Relaxed structures from a DFT study of NF3 adsorbed on bare anatase TiO2(101)

They can include metastable forms and reference structures, such as a clean host or a free molecule. Learned potentials proposed many of the starting structures, and made any amorphous part.

A slab (F3NO96Ti48), relaxed in r2SCAN+rVV10 with the first 36 atoms held:
148
Lattice="11.3252 0 0 0 10.2475 0 0 0 30" pbc="T T F"
O 3.773 1.525 5
O 7.548 1.525 5
O 11.323 1.525 5
O 1.885 6.649 5
O 5.661 6.649 5
O 9.436 6.649 5
O 1.886 3.627 5.66
O 5.661 3.627 5.66
O 9.436 3.627 5.66
O 3.773 8.751 5.66
O 7.548 8.751 5.66
O 11.323 8.751 5.66
Ti 3.774 3.12 5.878
Ti 7.549 3.12 5.878
Ti 11.324 3.12 5.878
Ti 1.886 8.243 5.878
Ti 5.661 8.243 5.878
Ti 9.436 8.243 5.878
Ti 3.773 0.345 6.408
Ti 7.548 0.345 6.408
Ti 11.323 0.345 6.408
O 3.773 5.083 6.402
O 7.548 5.083 6.402
O 11.323 5.083 6.402
Ti 1.885 5.469 6.408
Ti 5.66 5.469 6.408
Ti 9.435 5.469 6.408
O 1.886 10.207 6.402
O 5.661 10.207 6.402
O 9.436 10.207 6.402
O 3.773 2.171 7.378
O 7.549 2.171 7.378
O 11.324 2.171 7.378
O 1.886 7.295 7.378
O 5.661 7.295 7.378
O 9.436 7.295 7.378
O 9.436 5.04 8.45
O 1.886 5.041 8.451
O 5.661 5.041 8.451
O 3.773 10.162 8.454
O 7.548 10.163 8.451
O 11.324 10.163 8.451
Ti 3.773 1.665 9.321
Ti 7.548 1.669 9.321
Ti 11.324 1.669 9.321
Ti 1.886 6.793 9.321
Ti 5.661 6.793 9.321
Ti 9.436 6.793 9.321
O 1.886 2.068 9.371
O 5.66 2.068 9.371
O 9.436 2.068 9.37
O 3.773 7.193 9.371
O 7.548 7.193 9.37
O 11.324 7.193 9.37
O 3.773 3.564 9.941
O 7.548 3.564 9.941
O 11.324 3.565 9.941
O 1.886 8.688 9.946
O 5.661 8.688 9.946
O 9.436 8.688 9.945
Ti 1.887 3.95 9.989
Ti 5.66 3.95 9.989
Ti 9.436 3.95 9.988
Ti 3.773 9.072 9.998
Ti 7.548 9.074 9.991
Ti 11.324 9.074 9.991
O 3.773 0.605 10.846
O 7.549 0.608 10.844
O 11.323 0.608 10.844
O 1.887 5.732 10.845
O 5.66 5.732 10.845
O 9.436 5.731 10.843
O 1.886 3.527 11.957
O 5.661 3.527 11.957
O 9.436 3.526 11.957
O 0.002 8.65 11.961
O 3.773 8.644 11.971
O 7.545 8.65 11.961
Ti 3.773 0.177 12.815
Ti 7.549 0.185 12.814
Ti 11.323 0.185 12.814
Ti 1.887 5.311 12.811
Ti 5.66 5.311 12.811
Ti 9.436 5.31 12.81
O 1.887 0.569 12.86
O 5.66 0.569 12.86
O 9.436 0.571 12.86
O -0.001 5.697 12.86
O 3.773 5.697 12.864
O 7.548 5.697 12.86
O 3.773 2.065 13.43
O 7.548 2.066 13.433
O 11.324 2.066 13.433
O 1.886 7.187 13.449
O 5.66 7.187 13.449
O 9.436 7.191 13.431
Ti 1.888 2.464 13.477
Ti 5.659 2.464 13.477
Ti 9.436 2.467 13.48
Ti 3.773 7.587 13.509
Ti 7.549 7.59 13.485
Ti 11.323 7.59 13.485
O 1.889 4.218 14.348
O 5.658 4.218 14.348
O 9.436 4.22 14.347
O 3.773 9.344 14.359
O 7.548 9.346 14.352
O 11.324 9.346 14.352
O 1.89 1.969 15.424
O 5.656 1.969 15.424
O 9.436 1.968 15.428
O 7.561 7.097 15.43
O 11.311 7.097 15.43
O 3.773 7.089 15.461
Ti 1.884 3.807 16.378
Ti 5.662 3.807 16.378
Ti 9.436 3.796 16.391
O 3.773 4.196 16.401
O 7.552 4.189 16.377
O 11.32 4.189 16.377
Ti -0.001 8.924 16.395
Ti 3.773 8.921 16.402
Ti 7.548 8.924 16.395
O 1.886 9.316 16.392
O 5.661 9.316 16.392
O 9.436 9.314 16.392
Ti 1.887 1.027 16.926
Ti 5.66 1.027 16.926
Ti 9.436 1.022 16.928
Ti 7.554 6.146 16.928
Ti 11.318 6.146 16.928
Ti 3.773 6.147 16.984
O 1.873 5.644 17.139
O 5.674 5.644 17.139
O 3.773 0.526 17.159
O 7.548 0.52 17.153
O 11.324 0.52 17.153
O 9.436 5.635 17.163
O 1.876 2.631 17.797
O 5.671 2.631 17.796
O 9.436 2.623 17.802
O 0 7.747 17.803
O 7.547 7.747 17.803
O 3.773 7.769 17.823
F 3.773 5.432 19.313
N 3.776 4.018 19.65
F 2.719 3.966 20.504
F 4.838 3.969 20.497

A slab (F3NO96Ti48), relaxed in r2SCAN+rVV10 with the first 36 atoms held:
148
Lattice="11.3252 0 0 0 10.2475 0 0 0 30" pbc="T T F"
O 3.773 1.525 5
O 7.548 1.525 5
O 11.323 1.525 5
O 1.885 6.649 5
O 5.661 6.649 5
O 9.436 6.649 5
O 1.886 3.627 5.66
O 5.661 3.627 5.66
O 9.436 3.627 5.66
O 3.773 8.751 5.66
O 7.548 8.751 5.66
O 11.323 8.751 5.66
Ti 3.774 3.12 5.878
Ti 7.549 3.12 5.878
Ti 11.324 3.12 5.878
Ti 1.886 8.243 5.878
Ti 5.661 8.243 5.878
Ti 9.436 8.243 5.878
Ti 3.773 0.345 6.408
Ti 7.548 0.345 6.408
Ti 11.323 0.345 6.408
O 3.773 5.083 6.402
O 7.548 5.083 6.402
O 11.323 5.083 6.402
Ti 1.885 5.469 6.408
Ti 5.66 5.469 6.408
Ti 9.435 5.469 6.408
O 1.886 10.207 6.402
O 5.661 10.207 6.402
O 9.436 10.207 6.402
O 3.773 2.171 7.378
O 7.549 2.171 7.378
O 11.324 2.171 7.378
O 1.886 7.295 7.378
O 5.661 7.295 7.378
O 9.436 7.295 7.378
O 1.886 5.038 8.454
O 5.66 5.039 8.451
O 9.436 5.039 8.451
O 3.773 10.164 8.451
O 7.548 10.164 8.45
O 11.323 10.164 8.451
Ti 3.773 1.67 9.321
Ti 7.549 1.67 9.321
Ti 11.324 1.669 9.321
Ti 1.886 6.789 9.322
Ti 5.661 6.792 9.322
Ti 9.436 6.792 9.322
O 1.886 2.069 9.371
O 5.661 2.07 9.37
O 9.436 2.07 9.371
O 3.773 7.192 9.371
O 7.549 7.192 9.37
O 11.324 7.192 9.371
O 3.773 3.564 9.945
O 7.548 3.564 9.945
O 11.324 3.564 9.945
O 1.886 8.688 9.94
O 5.661 8.688 9.941
O 9.436 8.688 9.942
Ti 1.886 3.949 9.997
Ti 5.661 3.951 9.991
Ti 9.436 3.951 9.991
Ti -0.001 9.073 9.989
Ti 3.772 9.073 9.988
Ti 7.549 9.074 9.989
O 0 0.608 10.845
O 3.772 0.608 10.844
O 7.548 0.608 10.843
O 1.886 5.729 10.847
O 5.662 5.731 10.844
O 9.436 5.732 10.845
O 1.886 3.521 11.969
O 5.659 3.526 11.961
O 9.438 3.526 11.961
O 0 8.65 11.957
O 3.772 8.65 11.956
O 7.549 8.65 11.958
Ti -0.001 0.186 12.811
Ti 3.773 0.188 12.809
Ti 7.549 0.186 12.811
Ti 1.885 5.302 12.816
Ti 5.662 5.308 12.814
Ti 9.436 5.308 12.815
O 1.886 0.571 12.866
O 5.661 0.573 12.859
O 9.436 0.574 12.859
O -0.001 5.693 12.861
O 3.773 5.693 12.86
O 7.549 5.694 12.861
O 3.773 2.063 13.446
O 7.548 2.067 13.433
O 11.324 2.063 13.446
O 1.886 7.188 13.434
O 5.661 7.189 13.432
O 9.436 7.189 13.433
Ti 1.886 2.463 13.505
Ti 5.661 2.467 13.484
Ti 9.436 2.466 13.485
Ti 0 7.589 13.48
Ti 3.772 7.587 13.476
Ti 7.549 7.591 13.481
O 3.777 9.341 14.345
O 7.549 9.344 14.349
O 11.319 9.342 14.347
O 1.886 4.22 14.358
O 5.661 4.222 14.353
O 9.436 4.222 14.353
O 5.671 1.972 15.43
O 9.426 1.972 15.43
O 3.775 7.091 15.425
O 7.548 7.092 15.43
O 11.323 7.092 15.427
O 1.886 1.966 15.455
Ti 1.886 3.795 16.402
Ti 5.659 3.799 16.397
Ti 9.438 3.8 16.397
O 3.774 4.191 16.392
O 7.548 4.189 16.395
O 11.324 4.189 16.395
Ti 0.001 8.928 16.384
Ti 3.772 8.929 16.375
Ti 7.549 8.919 16.393
O 1.887 9.32 16.371
O 5.662 9.311 16.382
O 9.434 9.31 16.385
Ti 5.665 1.02 16.926
Ti 9.432 1.021 16.928
Ti 7.548 6.145 16.93
Ti 0 6.15 16.929
Ti 3.772 6.15 16.927
Ti 1.886 1.02 16.973
O 3.781 0.518 17.143
O 11.315 0.521 17.139
O 7.548 0.512 17.16
O 1.887 5.645 17.155
O 5.659 5.643 17.157
O 9.437 5.643 17.155
O 1.891 2.637 17.821
O 5.657 2.62 17.805
O 9.437 2.621 17.804
O 7.547 7.746 17.804
O 0.008 7.753 17.799
O 3.763 7.756 17.796
F 1.745 0.022 19.214
N 2.908 9.79 19.923
F 2.424 8.637 20.444
F 2.904 0.378 21.003

A slab (F3NO96Ti48), relaxed in r2SCAN+rVV10 with the first 36 atoms held:
148
Lattice="11.3252 0 0 0 10.2475 0 0 0 30" pbc="T T F"
O 3.773 1.525 5
O 7.548 1.525 5
O 11.323 1.525 5
O 1.885 6.649 5
O 5.661 6.649 5
O 9.436 6.649 5
O 1.886 3.627 5.66
O 5.661 3.627 5.66
O 9.436 3.627 5.66
O 3.773 8.751 5.66
O 7.548 8.751 5.66
O 11.323 8.751 5.66
Ti 3.774 3.12 5.878
Ti 7.549 3.12 5.878
Ti 11.324 3.12 5.878
Ti 1.886 8.243 5.878
Ti 5.661 8.243 5.878
Ti 9.436 8.243 5.878
Ti 3.773 0.345 6.408
Ti 7.548 0.345 6.408
Ti 11.323 0.345 6.408
O 3.773 5.083 6.402
O 7.548 5.083 6.402
O 11.323 5.083 6.402
Ti 1.885 5.469 6.408
Ti 5.66 5.469 6.408
Ti 9.435 5.469 6.408
O 1.886 10.207 6.402
O 5.661 10.207 6.402
O 9.436 10.207 6.402
O 3.773 2.171 7.378
O 7.549 2.171 7.378
O 11.324 2.171 7.378
O 1.886 7.295 7.378
O 5.661 7.295 7.378
O 9.436 7.295 7.378
O 1.885 5.039 8.451
O 5.661 5.039 8.451
O 9.436 5.038 8.454
O 3.774 10.164 8.45
O 7.548 10.164 8.451
O 11.323 10.164 8.451
Ti 3.773 1.669 9.321
Ti 7.549 1.669 9.321
Ti 11.323 1.67 9.321
Ti 1.886 6.792 9.322
Ti 5.661 6.792 9.322
Ti 9.436 6.789 9.322
O 1.886 2.07 9.371
O 5.661 2.07 9.37
O 9.436 2.069 9.371
O 3.773 7.192 9.37
O 7.549 7.192 9.371
O 11.323 7.191 9.371
O 3.773 3.564 9.945
O 7.549 3.564 9.945
O 11.323 3.564 9.945
O 1.886 8.688 9.941
O 5.661 8.688 9.942
O 9.436 8.688 9.94
Ti 9.436 3.949 9.997
Ti 1.886 3.951 9.991
Ti 5.661 3.951 9.991
Ti 3.773 9.074 9.989
Ti 7.549 9.073 9.989
Ti 11.322 9.073 9.988
O 3.773 0.608 10.843
O 7.55 0.608 10.845
O 11.322 0.608 10.844
O 1.886 5.731 10.844
O 5.661 5.731 10.845
O 9.436 5.729 10.847
O 1.884 3.526 11.961
O 5.663 3.526 11.961
O 9.436 3.521 11.969
O 3.774 8.65 11.958
O 7.55 8.65 11.957
O 11.322 8.65 11.956
Ti 3.774 0.186 12.811
Ti 7.549 0.186 12.811
Ti 11.323 0.188 12.809
Ti 1.887 5.308 12.814
Ti 5.661 5.308 12.815
Ti 9.436 5.301 12.816
O 1.886 0.573 12.858
O 5.661 0.574 12.859
O 9.436 0.571 12.866
O 3.774 5.694 12.861
O 7.549 5.693 12.861
O 11.323 5.693 12.86
O 3.773 2.067 13.433
O 7.549 2.063 13.446
O 11.323 2.063 13.446
O 1.886 7.189 13.432
O 5.661 7.189 13.433
O 9.436 7.188 13.434
Ti 1.886 2.467 13.484
Ti 5.661 2.466 13.485
Ti 9.436 2.463 13.505
Ti 3.774 7.591 13.481
Ti 7.55 7.589 13.48
Ti 11.322 7.587 13.476
O 0.003 9.341 14.345
O 3.774 9.344 14.349
O 7.544 9.342 14.347
O 1.886 4.222 14.353
O 5.661 4.221 14.353
O 9.436 4.22 14.358
O 1.896 1.972 15.43
O 5.651 1.972 15.43
O 0 7.091 15.425
O 3.773 7.091 15.43
O 7.548 7.092 15.427
O 9.436 1.966 15.455
Ti 1.884 3.799 16.397
Ti 5.662 3.799 16.397
Ti 9.436 3.794 16.402
O -0.001 4.191 16.392
O 3.773 4.189 16.395
O 7.549 4.189 16.395
Ti 3.774 8.919 16.393
Ti 7.551 8.928 16.384
Ti 11.322 8.929 16.375
O 1.887 9.311 16.382
O 5.659 9.31 16.385
O 9.437 9.32 16.37
Ti 1.89 1.02 16.926
Ti 5.657 1.021 16.928
Ti 3.773 6.145 16.93
Ti 7.551 6.15 16.929
Ti 11.322 6.15 16.927
Ti 9.436 1.019 16.973
O 0.006 0.518 17.142
O 7.54 0.521 17.139
O 3.773 0.512 17.16
O 1.884 5.643 17.157
O 5.662 5.643 17.155
O 9.437 5.645 17.155
O 1.882 2.62 17.805
O 5.662 2.621 17.804
O 9.441 2.637 17.821
O 3.772 7.746 17.804
O 7.558 7.753 17.799
O 11.313 7.757 17.796
F 9.297 0.018 19.213
N 10.464 9.798 19.925
F 9.99 8.642 20.448
F 10.45 0.389 21.003

A slab (F3NO96Ti48), relaxed in r2SCAN+rVV10 with the first 36 atoms held:
148
Lattice="11.3252 0 0 0 10.2475 0 0 0 30" pbc="T T F"
O 3.773 1.525 5
O 7.548 1.525 5
O 11.323 1.525 5
O 1.885 6.649 5
O 5.661 6.649 5
O 9.436 6.649 5
O 1.886 3.627 5.66
O 5.661 3.627 5.66
O 9.436 3.627 5.66
O 3.773 8.751 5.66
O 7.548 8.751 5.66
O 11.323 8.751 5.66
Ti 3.774 3.12 5.878
Ti 7.549 3.12 5.878
Ti 11.324 3.12 5.878
Ti 1.886 8.243 5.878
Ti 5.661 8.243 5.878
Ti 9.436 8.243 5.878
Ti 3.773 0.345 6.408
Ti 7.548 0.345 6.408
Ti 11.323 0.345 6.408
O 3.773 5.083 6.402
O 7.548 5.083 6.402
O 11.323 5.083 6.402
Ti 1.885 5.469 6.408
Ti 5.66 5.469 6.408
Ti 9.435 5.469 6.408
O 1.886 10.207 6.402
O 5.661 10.207 6.402
O 9.436 10.207 6.402
O 3.773 2.171 7.378
O 7.549 2.171 7.378
O 11.324 2.171 7.378
O 1.886 7.295 7.378
O 5.661 7.295 7.378
O 9.436 7.295 7.378
O 5.66 5.044 8.45
O 9.438 5.042 8.448
O 1.885 5.039 8.457
O -0.001 10.164 8.454
O 3.774 10.16 8.469
O 7.546 10.164 8.451
Ti 3.778 1.637 9.314
Ti 7.546 1.673 9.32
Ti 11.322 1.671 9.32
Ti 1.888 6.797 9.299
Ti 5.659 6.799 9.319
Ti 9.435 6.799 9.319
O 1.888 2.067 9.37
O 5.66 2.068 9.372
O 9.436 2.07 9.368
O 0.002 7.194 9.373
O 3.77 7.194 9.379
O 7.548 7.197 9.369
O 0.001 3.564 9.943
O 3.773 3.567 9.938
O 7.548 3.565 9.942
O 1.885 8.687 9.949
O 9.438 8.69 9.946
Ti 1.897 3.925 10
Ti 5.652 3.949 9.988
Ti 9.436 3.951 9.986
O 5.659 8.689 9.952
Ti 0.001 9.076 9.997
Ti 7.547 9.077 9.992
Ti 3.771 9.06 10.063
O 0.007 0.618 10.848
O 7.551 0.613 10.841
O 1.894 5.734 10.843
O 5.654 5.742 10.842
O 9.434 5.738 10.838
O 3.765 0.618 10.86
O 5.647 3.545 11.95
O 1.892 3.527 11.987
O 9.449 3.541 11.953
O 0.005 8.667 11.963
O 3.77 8.658 12.002
O 7.541 8.663 11.961
Ti 1.893 5.352 12.731
Ti 3.784 0.15 12.816
Ti 7.546 0.203 12.809
Ti 11.315 0.207 12.813
Ti 5.658 5.339 12.8
Ti 9.434 5.333 12.8
O 0.003 5.72 12.849
O 1.89 0.592 12.891
O 5.658 0.586 12.858
O 9.439 0.587 12.859
O 3.768 5.711 12.892
O 7.547 5.717 12.855
O 7.551 2.087 13.398
O 9.434 7.211 13.415
O 0 2.073 13.467
O 3.774 2.081 13.472
Ti 1.902 2.432 13.534
Ti 5.653 2.482 13.467
Ti 9.433 2.489 13.478
O 1.883 7.201 13.464
O 5.661 7.201 13.461
Ti 0 7.603 13.484
Ti 7.546 7.61 13.489
Ti 3.771 7.561 13.67
O 5.667 4.245 14.334
O 9.44 4.248 14.339
O 1.869 4.273 14.34
O 0.004 9.369 14.35
O 7.545 9.37 14.349
O 3.779 9.381 14.383
O 5.721 2.018 15.403
O 9.395 2.009 15.425
O 7.577 7.13 15.437
O 11.264 7.142 15.426
O 1.888 2.068 15.549
O 3.785 7.155 15.53
Ti 1.91 3.983 16.172
Ti 5.654 3.875 16.35
O 3.772 4.271 16.345
Ti 9.442 3.838 16.38
O 7.555 4.231 16.366
O 11.317 4.239 16.367
Ti 3.825 8.9 16.388
Ti 7.545 8.944 16.399
Ti 11.277 8.975 16.372
O 5.675 9.339 16.398
O 9.427 9.347 16.377
O 1.893 9.412 16.394
Ti 5.679 1.08 16.897
Ti 9.419 1.071 16.927
Ti 7.557 6.175 16.937
Ti 11.3 6.201 16.932
Ti 1.907 0.921 17.029
O 3.815 0.61 17.089
O 11.297 0.577 17.101
O 1.846 5.732 17.065
O 5.697 5.688 17.142
O 7.55 0.547 17.171
O 9.434 5.664 17.19
Ti 3.776 6.126 17.349
O 5.628 2.681 17.776
O 9.444 2.667 17.801
F 1.901 2.884 17.837
O 7.558 7.785 17.811
O 11.319 7.815 17.79
O 3.778 7.865 17.888
F 1.966 0.716 18.967
F 3.705 5.306 18.955
N 2.647 2.381 19.806
O 3.731 2.376 19.766
